Relaxed structures from a DFT study of the gas-phase oxidative addition Mo(CO)5 + HI → MoHI(CO)5

They can include metastable forms and fragments. Learned potentials proposed many of the starting structures.

A free molecule (5 C, 1 H, 1 I, 1 Mo and 5 O atoms, singlet), relaxed in ωB97X-D3(BJ):
13
pbc="F F F"
Mo -0.016 0.088 0.012
C 0.627 -1.773 -0.095
O 0.994 -2.86 -0.161
C -1.749 -0.785 0.781
O -2.697 -1.23 1.216
C 1.461 1.33 -0.776
O 2.248 2.024 -1.204
C -0.504 -0.197 -1.998
O -0.766 -0.32 -3.094
C 0.228 0.751 1.973
O 0.349 1.132 3.033
H 1.486 -0.465 0.567
I -1.66 2.305 -0.255

An intermediate (5 C, 1 H, 1 I, 1 Mo and 5 O atoms, singlet), relaxed in ωB97X-D3(BJ):
13
pbc="F F F"
Mo 0.067 0.023 0.05
C -1.707 -0.774 -0.421
O -2.718 -1.225 -0.711
C 0.559 -1.61 1.248
O 0.826 -2.504 1.897
C -0.498 1.629 -1.084
O -0.843 2.515 -1.715
C 0.827 -1.004 -1.551
O 1.226 -1.592 -2.444
C -0.723 1.002 1.707
O -1.159 1.539 2.61
I 2.581 1.085 0.955
H 1.562 0.916 -0.541

The reactants' complex (5 C, 1 H, 1 I, 1 Mo and 5 O atoms, singlet), relaxed in ωB97X-D3(BJ):
13
pbc="F F F"
Mo -0.062 -0.067 0.08
C -1.634 -0.904 -0.773
O -2.549 -1.391 -1.271
C 0.29 -1.825 1.077
O 0.458 -2.82 1.612
C -0.449 1.67 -0.944
O -0.684 2.626 -1.524
C 1.115 -0.724 -1.469
O 1.749 -1.101 -2.341
C -1.271 0.577 1.608
O -1.972 0.924 2.441
I 2.152 1.095 1.342
H 2.858 1.94 0.162
